Relaxed surfaces of Sc2S (R-3m)

Miller indices refer to the conventional cell with roughly a = 3.5 Å, c = 17.6 Å. A slab's termination, or an adsorbate's site, needn't be the most stable one. Unless it was free, the lattice is the bulk crystal's, which may come from another functional.

A (0001) slab (3 S and 6 Sc atoms), relaxed in r2SCAN:
9
Lattice="3.5551 0 0 -1.7775 3.0788 0 0 0 29.1525" pbc="T T F"
Sc 0 0 7.469
S 0 2.053 8.915
Sc 1.778 1.026 10.416
Sc 0 2.053 13.093
S 1.778 1.026 14.576
Sc 0 0 16.06
Sc 1.778 1.026 18.736
S 0 0 20.237
Sc 0 2.053 21.684

A (1 0 -1 16) slab (11 S and 22 Sc atoms), relaxed in r2SCAN:
33
Lattice="3.5551 0 0 0 17.3627 0 0 0 27.0448" pbc="T T F"
Sc 0 4.223 7.634
S 1.778 2.556 8.29
Sc 1.778 6.9 8.519
Sc 0 10.039 9.472
S 0 5.575 9.699
Sc 0 1.432 9.755
S 1.778 8.536 10.44
Sc 1.778 12.818 10.427
Sc 1.778 3.992 10.565
Sc 0 15.883 11.444
S 0 11.44 11.548
Sc 0 7.152 11.647
S 1.778 14.374 12.413
Sc 1.778 1.371 12.475
Sc 1.778 9.944 12.564
Sc 0 4.192 13.471
S 0 17.255 13.522
Sc 0 12.955 13.574
Sc 1.778 7.203 14.481
S 1.778 2.774 14.631
Sc 1.778 15.777 14.57
Sc 0 9.996 15.398
S 0 5.707 15.497
Sc 0 1.265 15.6
Sc 1.778 13.155 16.479
Sc 1.778 4.33 16.618
S 1.778 8.612 16.605
S 0 11.573 17.346
Sc 0 15.716 17.29
Sc 0 7.109 17.573
Sc 1.778 10.248 18.526
S 1.778 14.592 18.755
Sc 0 12.925 19.411

A (1 0 -1 13) slab (10 S and 20 Sc atoms), relaxed in r2SCAN:
30
Lattice="3.5551 0 0 -1.7775 14.4856 0 0 0 27.627" pbc="T T F"
Sc 0 5.036 7.621
S 1.778 3.332 8.154
Sc 1.778 7.679 8.711
Sc 0 2.101 9.537
S 0 6.249 9.765
Sc 0 10.623 9.831
Sc 1.778 4.608 10.521
S 1.778 9.127 10.793
Sc 1.778 13.559 11.065
Sc 0 7.642 11.852
S 0 11.995 11.916
Sc 1.778 1.798 12.222
Sc 1.778 10.485 12.952
S 0 0.289 13.266
Sc 0 4.731 13.476
Sc 0 13.205 14.151
S 1.778 3.162 14.361
Sc 1.778 7.452 14.675
Sc 0 1.653 15.405
S 0 5.941 15.711
Sc 0 10.294 15.775
Sc 1.778 4.377 16.562
S 1.778 8.809 16.834
Sc 1.778 13.328 17.106
Sc 0 7.313 17.796
S 0 11.687 17.862
Sc 1.778 1.349 18.09
Sc 1.778 10.258 18.916
S 0 0.118 19.473
Sc 0 12.9 20.006

A (1 0 -1 10) slab (10 S and 20 Sc atoms), relaxed in r2SCAN:
30
Lattice="3.5551 0 0 0 11.7115 0 0 0 29.8615" pbc="T T F"
Sc 0 6.161 7.612
S 1.778 4.409 7.992
Sc 1.778 8.645 8.909
Sc 0 3.066 9.259
S 0 7.158 9.873
Sc 1.778 5.456 10.461
Sc 0 11.668 10.48
S 1.778 9.985 11.056
Sc 1.778 2.494 11.908
Sc 0 8.412 12.049
S 0 0.889 12.794
Sc 0 5.233 13.375
Sc 1.778 10.928 13.458
S 1.778 3.622 14.191
Sc 1.778 7.921 14.807
Sc 0 2.012 15.055
S 0 6.312 15.67
Sc 0 10.718 16.404
Sc 1.778 4.7 16.486
S 1.778 9.045 17.067
Sc 1.778 1.522 17.813
Sc 0 7.439 17.953
S 0 11.661 18.805
Sc 0 4.477 19.4
Sc 1.778 9.977 19.382
S 1.778 2.775 19.989
Sc 1.778 6.868 20.602
Sc 0 1.289 20.953
S 0 5.524 21.87
Sc 1.778 3.772 22.25

A (0 1 -1 17) slab (11 S and 22 Sc atoms), relaxed in r2SCAN:
33
Lattice="3.5551 0 0 1.7775 18.3362 0 0 0 25.9344" pbc="T T F"
Sc 3.555 1.355 7.713
S 3.555 3.817 8.082
Sc 3.555 16.941 8.462
Sc 3.555 6.072 9.165
Sc 1.778 13.856 9.261
S 1.778 0.96 9.41
Sc 1.778 3.463 9.95
Sc 3.555 10.748 10.147
S 1.778 16.218 10.11
S 3.555 13.19 10.9
Sc 3.555 0.261 11.037
Sc 1.778 7.788 11.221
S 1.778 10.264 11.846
Sc 3.555 15.601 11.82
Sc 3.555 4.947 12.304
Sc 1.778 12.681 12.653
S 3.555 7.379 12.967
Sc 1.778 2.076 13.281
Sc 3.555 9.811 13.63
S 1.778 4.494 14.088
Sc 1.778 17.492 14.115
Sc 1.778 6.969 14.714
Sc 3.555 14.496 14.897
S 3.555 1.567 15.035
Sc 3.555 4.009 15.788
S 3.555 16.875 15.825
Sc 1.778 11.294 15.984
S 1.778 13.797 16.524
Sc 1.778 0.901 16.674
Sc 3.555 8.685 16.769
Sc 1.778 16.152 17.472
S 3.555 10.94 17.853
Sc 3.555 13.402 18.221
